Relaxed point defects in Y3Al5O12 (Ia-3d)

Each is one defect in a periodic cell, named by the atoms that it adds and removes. Nearby atoms may have rearranged, and its site needn't be the most stable one. Unless it was free, the lattice is the bulk crystal's, which may come from another functional.

Y in place of one O atom (Al20O47Y13, charge +1), loosely relaxed in r2SCAN:
80
Lattice="6.0053 6.0053 -6.0053 6.0053 6.0053 6.0053 6.0053 -6.0053 -6.0053" pbc="T T T"
Al 11.899 -0.01 -11.873
O 11.621 0.653 -10.173
Al 9.062 -2.832 -9.057
Al 10.473 0.069 -8.994
O 13.255 2.419 -8.655
O 9.34 1.283 -8.383
Al 12.047 3.038 -7.539
O 8.357 3.729 -7.346
O 7.741 -0.352 -6.702
O 11.266 1.872 -6.482
O 6.579 -4.253 -6.363
O 12.638 4.236 -6.382
Al 8.916 -1.505 -6.074
Al 11.755 0.071 -6.083
Y 14.98 4.55 -6.06
Y 8.94 1.515 -6.01
Al 9.028 4.58 -5.921
O 6.616 1.812 -5.66
O 10.093 -0.362 -5.473
O 13.77 6.4 -5.373
O 7.77 5.648 -5.333
O 14.535 2.606 -4.858
O 8.359 -2.622 -4.848
O 9.551 3.361 -4.81
Y 11.817 3.128 -4.575
Y 6.032 -2.983 -4.535
Al 5.963 2.96 -4.461
O 6.41 -0.578 -4.254
O 11.633 5.44 -4.209
O 8.653 1.229 -3.666
O 15.331 4.889 -3.592
O 9.355 7.242 -3.634
O 7.187 3.584 -3.356
O 13.25 8.45 -3.35
O 4.736 2.361 -3.315
Al 9.002 -2.942 -3.096
Al 7.551 0.022 -3.032
Y 10.643 -0.007 -3.016
Al 8.965 2.961 -3.018
Y 7.495 6.027 -2.993
Al 10.473 6.032 -3.032
Y 13.464 6.09 -3.026
Y 4.569 -0.053 -2.938
O 4.831 -2.402 -2.663
O 10.771 2.4 -2.655
O 13.245 3.46 -2.743
O 9.375 4.769 -2.467
O 8.654 -1.197 -2.438
O 2.562 0.794 -2.198
O 6.424 0.614 -1.789
O 5.583 5.432 -1.791
O 11.567 6.632 -1.787
Al 12.042 2.924 -1.553
Y 6.005 3.024 -1.477
Y 11.884 8.981 -1.486
O 3.538 3.365 -1.266
O 9.663 8.763 -1.34
O 8.38 2.613 -1.242
O 7.934 6.435 -0.67
O 10.17 0.377 -0.562
O 4.286 -0.362 -0.504
O 11.459 4.206 -0.447
Y 9.147 4.427 -0.16
Al 9.216 7.574 -0.228
Al 6.03 0.068 0.009
Y 2.992 1.504 -0.016
Al 8.967 1.496 -0.02
Al 12.018 5.996 -0.019
O 6.676 4.349 0.342
O 5.46 1.875 0.384
O 11.249 10.173 0.532
O 10.242 6.398 0.582
O 9.664 2.587 1.151
Al 6.07 3.141 1.509
Y 7.817 6.545 1.64
O 8.812 4.689 2.28
O 4.763 3.625 2.565
Al 9.1 2.965 2.887
Al 7.634 5.203 3.719
O 6.131 5.231 4.545

Y in place of one O atom (Al20O47Y13, charge +3), loosely relaxed in r2SCAN:
80
Lattice="6.0053 6.0053 -6.0053 6.0053 6.0053 6.0053 6.0053 -6.0053 -6.0053" pbc="T T T"
O 11.679 0.572 -10.241
Al 10.479 0.009 -9.063
Al 9.041 -2.936 -9.004
O 13.243 2.392 -8.641
O 9.357 1.224 -8.434
Al 12.024 3.041 -7.542
O 8.439 3.566 -7.18
O 7.731 -0.345 -6.71
O 11.279 1.869 -6.459
O 6.579 -4.229 -6.38
O 12.644 4.229 -6.381
Al 8.901 -1.487 -6.066
Al 11.73 0.075 -6.1
Y 8.906 1.517 -6.023
Y 14.985 4.534 -6.042
Al 9.188 4.5 -5.81
O 7.833 5.636 -5.795
O 6.567 1.811 -5.68
O 10.071 -0.343 -5.455
O 13.784 6.39 -5.393
O 8.352 -2.611 -4.829
O 14.433 2.468 -4.786
O 9.617 3.312 -4.705
Y 6.028 -2.995 -4.54
Al 5.989 3.041 -4.535
Y 11.865 3.103 -4.546
O 6.403 -0.585 -4.272
O 11.585 5.435 -4.253
O 15.352 4.797 -3.659
O 9.316 7.206 -3.664
O 8.6 1.24 -3.648
O 4.779 2.416 -3.378
O 7.206 3.672 -3.414
O 13.234 8.429 -3.344
Al 3.066 -3.062 -3.061
Al 8.985 -2.951 -3.067
Y 10.481 0.026 -3.076
Y 4.625 -0.001 -3.025
Al 7.521 0.007 -3.035
Al 8.961 2.965 -2.99
Al 10.472 6.032 -3.032
Y 13.471 6.031 -3.035
Y 7.466 6.067 -2.922
O 4.828 -2.396 -2.697
O 13.23 3.521 -2.713
O 10.76 2.389 -2.617
O 8.625 -1.209 -2.43
O 9.341 4.809 -2.421
O 2.642 1.04 -2.23
O 6.399 0.618 -1.809
O 5.58 5.418 -1.802
O 11.561 6.638 -1.799
Al 2.033 -0.677 -1.718
Y 11.906 8.991 -1.552
Y 6.001 3.047 -1.519
Al 12.022 2.964 -1.538
O 9.633 8.704 -1.292
O 8.346 2.627 -1.243
O 3.581 3.394 -1.241
O 4.262 -0.395 -0.615
O 10.176 0.372 -0.626
O 7.8 6.424 -0.523
O 11.426 4.223 -0.428
Y 9.128 4.443 -0.179
Al 9.139 7.535 -0.154
Al 6.046 0.04 -0.029
Al 11.91 0.044 -0.03
Al 8.974 1.504 -0.025
Y 3.083 1.582 0.039
Al 12.009 6.005 -0.039
O 5.444 1.843 0.337
O 11.394 10.25 0.318
O 6.661 4.363 0.455
O 10.183 6.343 0.618
O 9.607 2.659 1.156
Al 6.043 3.054 1.495
Y 7.665 6.439 1.867
O 4.754 3.6 2.559
O 8.683 4.734 2.642
O 6.321 5.413 4.071

Y in place of one O atom (Al20O47Y13, charge +5), loosely relaxed in r2SCAN:
80
Lattice="6.0053 6.0053 -6.0053 6.0053 6.0053 6.0053 6.0053 -6.0053 -6.0053" pbc="T T T"
O 11.667 0.586 -10.275
Al 10.462 -0.004 -9.136
Al 9.008 -2.953 -8.988
O 13.228 2.336 -8.625
O 9.403 1.222 -8.402
Al 12.046 2.98 -7.486
O 8.438 3.586 -7.2
O 7.785 -0.327 -6.65
O 6.606 -4.226 -6.368
O 12.617 4.261 -6.398
Al 11.793 -0.056 -6.346
O 11.526 1.756 -6.222
Al 8.97 -1.464 -6.026
Y 8.93 1.523 -5.999
Y 14.973 4.524 -6.014
Al 9.185 4.509 -5.819
O 7.812 5.637 -5.804
O 6.595 1.807 -5.675
O 10.212 -0.306 -5.432
O 13.785 6.4 -5.405
O 8.379 -2.582 -4.796
O 14.284 2.398 -4.737
O 9.657 3.322 -4.72
Al 5.987 3.049 -4.567
Y 6.023 -2.987 -4.514
Y 11.919 3.332 -4.5
O 6.367 -0.602 -4.269
O 11.596 5.505 -4.27
O 15.329 4.782 -3.7
O 9.319 7.199 -3.667
O 8.603 1.208 -3.635
O 7.23 3.645 -3.454
O 4.76 2.431 -3.416
O 13.24 8.465 -3.343
Y 4.591 0.036 -3.068
Al 3.072 -3.042 -3.05
Al 8.953 -2.998 -3.028
Y 10.336 -0.089 -2.951
Al 7.468 0.003 -3.037
Al 8.961 2.953 -3.021
Y 7.492 6.007 -3.042
Al 10.486 6.05 -3.017
Y 13.502 6.071 -3.008
O 10.936 2.215 -2.748
O 13.227 3.619 -2.673
O 4.82 -2.443 -2.618
O 9.396 4.769 -2.452
O 8.559 -1.22 -2.387
O 2.603 1.083 -2.303
O 5.59 5.326 -1.944
O 6.366 0.658 -1.825
O 11.599 6.632 -1.798
Al 2.061 -0.657 -1.715
Y 5.993 2.981 -1.576
Al 12.045 2.943 -1.538
Y 11.898 8.945 -1.536
O 8.387 2.642 -1.255
O 3.598 3.41 -1.235
O 9.584 8.672 -1.24
O 4.221 -0.348 -0.632
O 10.175 0.369 -0.646
O 7.75 6.344 -0.513
O 11.423 4.206 -0.445
Y 9.174 4.461 -0.167
Al 9.044 7.506 -0.105
Al 6.042 0.09 -0.049
Al 11.91 0.069 -0.027
Al 8.976 1.516 -0.015
Y 3.068 1.611 0.038
Al 12.026 6.002 -0.036
O 5.459 1.897 0.332
O 11.412 10.265 0.271
O 6.561 4.518 0.606
O 10.187 6.363 0.595
O 9.611 2.668 1.172
Al 6.006 3.082 1.529
Y 7.403 6.394 1.952
O 4.715 3.592 2.622
O 8.687 4.81 2.589
O 6.357 5.48 3.924

Y in place of one O atom (Al20O47Y13, charge +2, atomic moments summing to 0.8 μB), loosely relaxed in r2SCAN:
80
Lattice="6.0053 6.0053 -6.0053 6.0053 6.0053 6.0053 6.0053 -6.0053 -6.0053" pbc="T T T"
O 11.676 0.575 -10.236
Al 10.476 0.003 -9.063
Al 9.071 2.943 -9.058
Al 9.02 -2.967 -9.005
O 13.247 2.414 -8.652
O 9.35 1.218 -8.439
Al 12.028 3.042 -7.54
O 8.424 3.557 -7.153
O 7.721 -0.334 -6.706
O 11.259 1.868 -6.484
O 6.577 -4.232 -6.378
O 12.654 4.22 -6.376
Al 8.882 -1.491 -6.079
Al 11.696 0.075 -6.098
Y 8.9 1.523 -6.014
Y 14.983 4.535 -6.037
Al 9.196 4.494 -5.809
O 7.841 5.641 -5.79
O 6.559 1.812 -5.677
O 10.043 -0.352 -5.462
O 13.787 6.394 -5.392
O 8.348 -2.613 -4.836
O 14.441 2.486 -4.806
O 9.635 3.309 -4.703
Y 6.021 -2.991 -4.541
Al 5.983 3.037 -4.528
Y 11.913 3.034 -4.52
O 6.401 -0.581 -4.268
O 11.593 5.436 -4.25
O 15.356 4.787 -3.659
O 9.323 7.213 -3.663
O 8.601 1.246 -3.649
O 4.779 2.41 -3.372
O 7.205 3.673 -3.418
O 13.233 8.431 -3.341
Al 8.991 -2.94 -3.074
Y 10.514 0.05 -3.082
Y 4.609 0.005 -3.016
Al 7.526 0.01 -3.034
Al 8.969 2.975 -2.988
Al 10.473 6.027 -3.036
Y 13.468 6.009 -3.033
Y 7.471 6.074 -2.911
O 4.833 -2.402 -2.695
O 13.238 3.585 -2.678
O 10.744 2.408 -2.599
O 8.639 -1.199 -2.437
O 9.34 4.808 -2.433
O 2.652 1.049 -2.227
O 6.401 0.607 -1.805
O 5.57 5.412 -1.801
O 11.554 6.639 -1.798
Al 2.02 -0.653 -1.72
Y 6.01 3.046 -1.517
Al 12.025 2.966 -1.539
Y 11.913 8.999 -1.55
O 9.646 8.721 -1.301
O 8.339 2.622 -1.25
O 3.578 3.391 -1.242
O 4.272 -0.399 -0.605
O 10.178 0.379 -0.613
O 7.819 6.458 -0.62
O 11.429 4.224 -0.419
Y 9.096 4.469 -0.167
Al 9.147 7.548 -0.169
Al 6.048 0.025 -0.021
Al 11.908 0.039 -0.022
Al 8.973 1.515 -0.025
Y 3.088 1.58 0.033
Al 11.999 6.004 -0.036
O 5.446 1.835 0.335
O 11.387 10.248 0.336
O 6.67 4.331 0.421
O 10.188 6.359 0.618
O 9.6 2.663 1.164
Al 6.049 3.047 1.487
Y 7.664 6.373 1.768
O 4.762 3.602 2.546
O 8.698 4.726 2.708
O 6.302 5.372 4.115

Y in place of one O atom (Al20O47Y13, charge +4, atomic moments summing to 0.7 μB), loosely relaxed in r2SCAN:
80
Lattice="6.0053 6.0053 -6.0053 6.0053 6.0053 6.0053 6.0053 -6.0053 -6.0053" pbc="T T T"
O 11.672 0.58 -10.266
Al 10.468 -0.004 -9.114
Al 9.022 -2.956 -8.997
O 13.241 2.365 -8.635
O 9.38 1.217 -8.426
Al 12.036 3.005 -7.515
O 8.439 3.57 -7.182
O 7.757 -0.335 -6.683
O 6.593 -4.221 -6.377
O 11.397 1.8 -6.36
O 12.628 4.238 -6.383
Al 11.754 -0.014 -6.255
Al 8.933 -1.476 -6.051
Y 8.921 1.52 -6.013
Y 14.981 4.529 -6.034
Al 9.184 4.504 -5.809
O 7.824 5.641 -5.797
O 6.582 1.81 -5.678
O 10.143 -0.331 -5.46
O 13.786 6.392 -5.399
O 8.367 -2.596 -4.815
O 14.347 2.436 -4.756
O 9.64 3.317 -4.712
Al 5.992 3.048 -4.553
Y 6.031 -2.988 -4.525
Y 11.89 3.208 -4.512
O 6.392 -0.589 -4.268
O 11.588 5.452 -4.259
O 15.335 4.781 -3.685
O 9.323 7.204 -3.671
O 8.604 1.229 -3.642
O 4.775 2.424 -3.399
O 7.224 3.661 -3.437
O 13.239 8.447 -3.35
Al 3.075 -3.06 -3.059
Al 8.974 -2.97 -3.048
Y 4.619 0.014 -3.045
Al 7.504 0.007 -3.033
Y 10.418 -0.011 -3.015
Al 8.971 2.964 -2.993
Y 7.48 6.038 -2.994
Al 10.479 6.042 -3.023
Y 13.485 6.045 -3.024
O 4.83 -2.426 -2.659
O 13.221 3.558 -2.689
O 10.786 2.368 -2.633
O 8.603 -1.212 -2.411
O 9.355 4.809 -2.423
O 2.644 1.059 -2.268
O 5.586 5.361 -1.893
O 6.387 0.634 -1.813
O 11.585 6.638 -1.802
Al 2.063 -0.673 -1.713
Y 6 3.008 -1.551
Al 12.021 2.971 -1.524
Y 11.904 8.969 -1.545
O 9.606 8.68 -1.262
O 8.345 2.645 -1.237
O 3.588 3.399 -1.241
O 4.239 -0.375 -0.624
O 10.177 0.372 -0.643
O 7.747 6.392 -0.494
O 11.424 4.229 -0.42
Y 9.155 4.454 -0.169
Al 9.077 7.523 -0.12
Al 6.045 0.057 -0.036
Al 11.914 0.061 -0.036
Al 8.973 1.51 -0.025
Y 3.078 1.597 0.038
Al 12.018 6.012 -0.035
O 5.452 1.864 0.336
O 11.406 10.261 0.29
O 6.59 4.447 0.524
O 10.18 6.358 0.608
O 9.614 2.66 1.159
Al 6.02 3.068 1.51
Y 7.541 6.397 1.911
O 4.738 3.599 2.594
O 8.707 4.753 2.624
O 6.356 5.45 3.996

Al in place of one O atom (Al21O47Y12, charge +1), loosely relaxed in r2SCAN:
80
Lattice="6.0053 6.0053 -6.0053 6.0053 6.0053 6.0053 6.0053 -6.0053 -6.0053" pbc="T T T"
O 11.634 0.61 -10.256
Al 10.471 -0.015 -9.096
Al 9.068 2.939 -9.008
O 13.272 2.371 -8.63
O 9.346 1.174 -8.454
Al 12.042 3.025 -7.552
O 8.416 3.369 -7.218
O 7.758 -0.376 -6.671
O 11.179 1.885 -6.542
O 6.625 -4.251 -6.416
O 12.667 4.21 -6.382
Al 11.691 0.06 -6.201
Al 8.927 -1.515 -6.027
Al 6.027 -0.041 -6.023
Y 8.905 1.515 -5.98
Al 8.987 4.51 -6.005
Y 15.023 4.514 -6.021
Al 17.997 5.999 -5.995
O 6.596 1.789 -5.637
O 10.108 -0.363 -5.432
O 7.803 5.655 -5.387
O 13.81 6.367 -5.404
O 8.393 -2.647 -4.799
O 14.421 2.426 -4.771
O 9.49 3.406 -4.741
Y 11.675 3.247 -4.574
Y 6.032 -3.018 -4.548
Al 5.999 3 -4.497
O 6.451 -0.613 -4.243
O 11.615 5.483 -4.211
O 15.354 4.742 -3.651
O 8.656 1.23 -3.598
O 9.383 7.24 -3.59
O 4.787 2.387 -3.375
O 7.194 3.615 -3.35
O 13.234 8.412 -3.393
Y 10.624 0.045 -3.071
Y 7.507 6.008 -3.073
Al 9.031 -2.97 -3.026
Y 4.599 -0.037 -3.006
Al 7.559 -0.005 -3.007
Al 3.016 2.971 -2.957
Al 10.489 6.033 -2.966
Y 13.495 5.998 -3.019
Al 8.952 2.999 -2.95
O 4.866 -2.404 -2.705
O 13.208 3.541 -2.727
O 10.752 2.419 -2.632
O 8.699 -1.204 -2.414
O 9.341 4.827 -2.352
O 2.826 1.154 -2.186
O 5.614 5.426 -1.87
O 6.416 0.599 -1.792
O 11.625 6.621 -1.772
Y 5.987 3.015 -1.511
Al 12.025 2.965 -1.541
Y 12.026 9.01 -1.519
O 8.366 2.648 -1.184
O 3.604 3.407 -1.217
O 9.68 8.677 -1.239
O 4.277 -0.444 -0.554
O 10.221 0.361 -0.629
O 11.433 4.188 -0.396
O 7.799 6.467 -0.398
Al 9.225 7.498 -0.081
Al 6.043 0.036 -0.02
Y 3.076 1.501 0.042
Al 9.015 1.491 -0.015
Y 8.986 4.474 0.065
O 5.435 1.814 0.347
O 6.538 4.318 0.353
O 11.377 10.216 0.405
O 10.289 6.312 0.603
O 9.635 2.607 1.196
Al 7.218 6.993 1.39
Al 6.025 3.043 1.487
O 8.781 4.686 2.503
O 4.806 3.636 2.604
Al 7.714 5.832 3.336
O 6.385 5.295 4.322

Al in place of one O atom (Al21O47Y12, charge +3), loosely relaxed in r2SCAN:
80
Lattice="6.0053 6.0053 -6.0053 6.0053 6.0053 6.0053 6.0053 -6.0053 -6.0053" pbc="T T T"
O 11.622 0.613 -10.251
Al 10.454 -0.013 -9.105
Al 9.032 2.964 -8.976
O 13.257 2.353 -8.584
O 9.389 1.179 -8.342
Al 12.085 2.961 -7.438
O 8.372 3.359 -7.211
O 7.739 -0.382 -6.628
O 6.622 -4.244 -6.378
O 12.596 4.221 -6.31
Al 11.65 -0.292 -6.239
O 11.747 1.668 -6.092
Al 8.906 -1.528 -6.002
Al 6.02 -0.065 -5.982
Al 8.97 4.519 -6.031
Y 14.995 4.52 -6.005
Y 8.819 1.51 -5.934
O 6.585 1.786 -5.625
O 10.112 -0.35 -5.401
O 7.775 5.643 -5.407
O 13.784 6.377 -5.393
O 14.456 2.46 -4.869
O 8.365 -2.647 -4.774
O 9.529 3.384 -4.789
Y 6.003 -3.033 -4.477
Al 5.989 3.018 -4.502
Y 11.678 3.436 -4.398
O 6.394 -0.661 -4.197
O 11.601 5.562 -4.196
O 15.316 4.764 -3.654
O 8.61 1.212 -3.593
O 9.35 7.244 -3.6
O 4.766 2.398 -3.384
O 7.211 3.598 -3.367
O 13.225 8.399 -3.385
Y 7.507 5.974 -3.104
Al 9.011 -2.984 -3.027
Y 4.534 -0.042 -2.977
Al 7.5 -0.022 -2.995
Y 10.464 -0.003 -2.955
Al 3.007 3.004 -2.961
Al 8.946 2.983 -2.957
Y 13.493 6.051 -2.976
Al 10.469 6.078 -2.949
O 13.175 3.587 -2.701
O 10.766 2.362 -2.64
O 4.811 -2.495 -2.527
O 8.639 -1.215 -2.38
O 9.382 4.791 -2.401
O 2.675 1.21 -2.349
O 5.603 5.36 -1.92
O 6.377 0.598 -1.786
O 11.583 6.636 -1.724
Y 6.007 2.91 -1.547
Al 12.012 2.948 -1.501
Y 12.029 9.051 -1.525
O 9.714 8.715 -1.269
O 8.383 2.635 -1.186
O 3.585 3.406 -1.21
O 4.223 -0.387 -0.581
O 10.2 0.362 -0.614
O 7.957 6.413 -0.479
O 11.404 4.169 -0.373
Al 9.38 7.491 -0.135
Al 11.985 0.007 0.004
Al 6.011 0.061 -0.016
Y 3.014 1.508 0.016
Al 8.999 1.494 0.018
Y 9.073 4.446 0.026
O 5.397 1.81 0.342
O 6.531 4.256 0.325
O 11.388 10.232 0.377
O 10.318 6.297 0.664
Al 7.225 7.191 0.968
O 9.62 2.604 1.248
Al 5.998 3.002 1.491
O 8.674 4.754 2.444
O 4.792 3.656 2.591
Al 7.57 5.946 3.136
O 6.335 5.398 4.218

Al in place of one O atom (Al21O47Y12, charge +5), loosely relaxed in r2SCAN:
80
Lattice="6.0053 6.0053 -6.0053 6.0053 6.0053 6.0053 6.0053 -6.0053 -6.0053" pbc="T T T"
O 11.574 0.577 -10.293
Al 9.018 -2.915 -8.976
Al 10.486 0.055 -8.994
O 13.206 2.281 -8.708
O 9.409 1.309 -8.326
Al 12.521 3.676 -7.918
O 8.441 3.711 -7.383
O 7.722 -0.359 -6.702
O 6.556 -4.265 -6.429
O 12.588 4.19 -6.282
Al 8.939 -1.477 -6.08
Y 8.781 1.505 -6.015
Al 9.17 4.532 -5.944
Y 15 4.539 -5.923
O 6.583 1.835 -5.708
O 7.797 5.621 -5.651
O 10.152 -0.276 -5.563
O 13.756 6.388 -5.379
O 9.668 3.278 -4.878
O 8.342 -2.595 -4.85
Y 5.952 -3.07 -4.612
O 12.111 0.812 -4.463
Al 5.96 3.018 -4.533
Y 11.929 3.145 -4.451
O 6.372 -0.526 -4.303
O 11.571 5.424 -4.237
O 9.329 7.209 -3.69
O 8.65 1.202 -3.646
O 15.345 4.834 -3.592
O 4.754 2.409 -3.373
O 7.219 3.599 -3.445
O 13.214 8.462 -3.325
Y 7.454 5.974 -3.173
Al 3.062 -3.024 -3.061
Al 8.955 -3.025 -3.12
Y 10.526 0.048 -3.07
Y 4.587 0.074 -3.097
Al 7.472 0.073 -3.08
Al 8.982 2.98 -3.005
Al 10.451 6.02 -3.026
Y 13.453 6.071 -3.02
O 4.898 -2.242 -2.714
O 13.214 3.598 -2.683
O 10.748 2.425 -2.637
O 8.19 -1.377 -2.37
O 9.3 4.812 -2.44
O 6.367 0.601 -1.81
O 5.684 5.513 -1.798
O 11.545 6.645 -1.807
Y 6.019 2.96 -1.523
Al 12.002 2.983 -1.537
Y 11.831 8.997 -1.539
O 8.355 2.622 -1.255
O 9.551 8.725 -1.303
O 3.589 3.368 -1.243
O 4.223 -0.301 -0.68
O 10.106 0.337 -0.683
O 11.379 4.207 -0.418
O 7.773 6.374 -0.237
Al 9.113 7.528 -0.173
Y 9.063 4.451 -0.12
Al 11.977 5.985 -0.064
Al 11.868 0 -0.042
Al 5.985 0.065 0.013
Al 8.943 1.5 -0.031
Y 3.024 1.568 0.02
Al 5.936 5.774 -0.021
O 5.383 1.799 0.363
O 6.591 4.166 0.357
O 11.305 10.217 0.364
O 10.215 6.389 0.566
O 9.573 2.648 1.191
O 8.412 8.409 1.27
Al 5.976 2.995 1.512
Al 7.843 6.695 1.788
O 8.495 4.998 2.308
O 4.689 3.662 2.555
O 8.466 7.075 3.528
Al 7.897 5.372 4.013
O 6.2 5.327 4.208

Al in place of one O atom (Al21O47Y12, charge -1), loosely relaxed in r2SCAN:
80
Lattice="6.0053 6.0053 -6.0053 6.0053 6.0053 6.0053 6.0053 -6.0053 -6.0053" pbc="T T T"
O 11.631 0.61 -10.228
Al 10.483 -0.025 -9.058
Al 9.051 2.946 -9.008
O 13.256 2.425 -8.653
O 9.351 1.175 -8.46
Al 12.037 3.04 -7.541
O 8.417 3.331 -7.224
O 7.78 -0.364 -6.638
O 11.208 1.91 -6.513
O 6.628 -4.263 -6.396
O 12.664 4.239 -6.381
Al 11.891 -0.007 -6.109
Al 8.964 -1.511 -6.028
Y 8.971 1.48 -5.985
Al 8.94 4.497 -6.021
Y 15.025 4.509 -6.029
Al 5.98 5.979 -5.966
O 6.586 1.772 -5.629
O 10.176 -0.392 -5.46
O 7.789 5.65 -5.377
O 13.808 6.376 -5.409
O 8.4 -2.636 -4.806
O 9.403 3.393 -4.756
O 14.374 2.387 -4.75
Y 6.021 -3.009 -4.559
Y 11.564 3.371 -4.572
Al 5.98 2.973 -4.494
Al 12.962 1.188 -4.279
O 6.44 -0.615 -4.233
O 11.618 5.574 -4.199
O 8.648 1.223 -3.624
O 15.374 4.74 -3.65
O 9.368 7.258 -3.589
O 4.759 2.364 -3.387
O 13.227 8.396 -3.384
O 7.157 3.604 -3.342
Y 10.764 0.143 -3.118
Al 9.028 -2.951 -3.017
Y 4.571 -0.049 -3.022
Al 7.583 -0.018 -3.008
Al 2.997 2.975 -2.963
Y 7.496 6.033 -3.009
Y 13.5 5.982 -3.002
Al 8.907 3.003 -2.948
Al 10.472 6.058 -2.95
O 4.849 -2.405 -2.701
O 13.239 3.672 -2.669
O 10.627 2.544 -2.562
O 8.695 -1.213 -2.38
O 9.332 4.826 -2.407
O 2.834 1.125 -2.185
O 6.402 0.584 -1.807
O 5.601 5.401 -1.831
O 11.625 6.608 -1.756
Al 12.038 2.912 -1.597
Y 5.965 2.984 -1.516
Y 11.992 8.982 -1.501
O 8.324 2.628 -1.19
O 3.596 3.385 -1.223
O 9.645 8.65 -1.204
O 7.846 6.391 -0.753
O 10.236 0.364 -0.588
O 4.26 -0.474 -0.535
O 11.467 4.171 -0.402
Al 9.086 7.443 -0.081
Al 6.039 0.041 -0.027
Y 3.051 1.49 0.047
Al 9.016 1.496 -0.025
Y 8.936 4.487 0.04
Al 12.021 5.949 -0.014
O 5.397 1.789 0.339
O 6.597 4.169 0.284
O 11.352 10.196 0.433
O 10.239 6.299 0.594
O 9.615 2.62 1.191
Al 6.02 3.007 1.484
O 8.75 4.698 2.521
O 4.805 3.587 2.607
Al 7.652 5.813 3.367
O 6.397 5.198 4.402

Al in place of one O atom (Al21O47Y12, charge +2, atomic moments summing to 0.6 μB), loosely relaxed in r2SCAN:
80
Lattice="6.0053 6.0053 -6.0053 6.0053 6.0053 6.0053 6.0053 -6.0053 -6.0053" pbc="T T T"
O 11.625 0.605 -10.233
Al 10.474 -0.018 -9.061
Al 9.028 2.962 -8.986
O 13.248 2.374 -8.583
O 9.389 1.182 -8.35
Al 12.061 2.974 -7.437
O 8.374 3.351 -7.223
O 7.757 -0.379 -6.617
O 6.612 -4.241 -6.383
O 12.611 4.227 -6.312
O 11.626 1.717 -6.141
Al 8.923 -1.539 -6.011
Al 6.029 -0.062 -5.985
Y 8.876 1.498 -5.959
Al 8.942 4.516 -6.036
Y 15.006 4.514 -6.008
O 6.605 1.784 -5.625
O 10.131 -0.387 -5.395
O 7.763 5.649 -5.404
O 13.794 6.377 -5.401
Al 13.128 1.334 -4.998
O 8.368 -2.656 -4.785
O 9.455 3.386 -4.781
Y 6.004 -3.033 -4.48
Al 5.995 3.01 -4.506
Y 11.612 3.451 -4.392
O 6.4 -0.661 -4.198
O 11.617 5.608 -4.186
O 8.617 1.206 -3.599
O 15.35 4.764 -3.644
O 9.341 7.245 -3.602
O 4.781 2.382 -3.381
O 7.195 3.609 -3.354
O 13.23 8.382 -3.383
Y 7.499 5.995 -3.071
Al 9.015 -2.985 -3.027
Y 4.525 -0.05 -2.982
Al 7.512 -0.029 -2.996
Y 10.495 0.001 -2.984
Al 2.999 2.993 -2.982
Al 8.931 2.984 -2.952
Y 13.507 6.022 -2.978
Al 10.472 6.09 -2.943
O 13.19 3.639 -2.672
O 10.731 2.393 -2.611
O 4.805 -2.478 -2.55
O 8.662 -1.217 -2.392
O 2.667 1.192 -2.367
O 9.368 4.814 -2.389
O 5.618 5.377 -1.855
O 6.378 0.582 -1.789
O 11.601 6.634 -1.725
Y 6.004 2.901 -1.542
Al 12.016 2.963 -1.512
Y 12.032 9.041 -1.527
O 9.717 8.697 -1.275
O 8.384 2.627 -1.192
O 3.585 3.384 -1.219
O 4.216 -0.409 -0.577
O 10.211 0.358 -0.613
O 7.914 6.471 -0.452
O 11.411 4.172 -0.366
Al 5.737 5.689 -0.133
Al 9.362 7.487 -0.118
Al 6.015 0.047 -0.014
Al 11.985 0.007 0
Y 3.005 1.494 0.002
Al 9.009 1.491 0.009
Y 9.037 4.463 0.029
O 5.373 1.783 0.333
O 6.578 4.15 0.293
O 11.402 10.226 0.369
O 10.321 6.285 0.652
O 8.54 8.483 1.139
O 9.621 2.611 1.235
Al 6.003 2.959 1.485
O 8.675 4.746 2.432
O 4.802 3.628 2.582
Al 7.54 5.95 3.065
O 6.347 5.398 4.208

Al in place of one O atom (Al21O47Y12, charge +4, atomic moments summing to 0.4 μB), loosely relaxed in r2SCAN:
80
Lattice="6.0053 6.0053 -6.0053 6.0053 6.0053 6.0053 6.0053 -6.0053 -6.0053" pbc="T T T"
O 11.596 0.605 -10.27
Al 9.022 -2.914 -8.997
Al 10.476 0.041 -9.017
O 13.19 2.388 -8.667
O 9.364 1.275 -8.374
Al 11.984 3.083 -7.588
O 8.39 3.703 -7.363
O 7.733 -0.356 -6.695
O 6.579 -4.227 -6.404
O 12.594 4.215 -6.383
Al 8.95 -1.47 -6.075
Y 8.834 1.508 -6.017
Y 14.979 4.553 -6.042
Al 9.137 4.542 -5.938
O 6.587 1.826 -5.706
O 7.794 5.652 -5.642
O 10.154 -0.282 -5.547
O 13.754 6.388 -5.4
O 8.357 -2.579 -4.836
O 9.63 3.323 -4.843
Y 6.003 -2.987 -4.573
Al 5.96 3.021 -4.542
Y 11.907 3.123 -4.496
O 12.134 0.789 -4.425
O 6.396 -0.578 -4.272
O 11.558 5.423 -4.268
O 8.616 1.24 -3.671
O 9.308 7.234 -3.672
O 15.348 4.821 -3.622
O 4.759 2.397 -3.378
O 7.202 3.639 -3.449
O 13.218 8.446 -3.359
Al 8.962 -2.944 -3.077
Y 4.627 0.04 -3.067
Y 7.456 6.002 -3.147
Al 7.528 0.011 -3.046
Y 10.501 0.045 -3.04
Al 8.968 2.987 -3.021
Al 10.451 6.037 -3.041
Y 13.452 6.04 -3.037
O 4.746 -2.335 -2.723
O 13.211 3.592 -2.704
O 10.746 2.443 -2.644
O 2.481 1.067 -2.475
O 8.629 -1.197 -2.423
O 9.301 4.83 -2.44
O 6.396 0.612 -1.822
O 5.672 5.519 -1.804
O 11.558 6.64 -1.819
Y 11.857 9.002 -1.552
Y 6.025 2.974 -1.541
Al 12.003 2.989 -1.539
O 8.351 2.633 -1.266
O 9.578 8.698 -1.299
O 3.58 3.372 -1.248
O 4.206 -0.318 -0.706
O 10.14 0.387 -0.636
O 11.392 4.225 -0.42
O 7.797 6.375 -0.247
Al 9.14 7.525 -0.153
Y 9.072 4.455 -0.136
Al 11.999 5.994 -0.057
Al 6.002 0.045 -0.035
Al 11.871 0.029 -0.024
Al 8.941 1.515 -0.034
Y 3.03 1.583 0.038
Al 5.928 5.833 -0.022
O 5.389 1.792 0.334
O 6.581 4.187 0.333
O 11.307 10.224 0.357
O 10.238 6.381 0.59
O 9.558 2.667 1.167
O 8.419 8.404 1.267
Al 5.99 2.994 1.482
Al 7.853 6.687 1.801
O 8.489 4.991 2.316
O 4.74 3.62 2.548
Al 9.016 2.965 2.91
Al 7.896 5.382 4.018
O 6.202 5.349 4.226
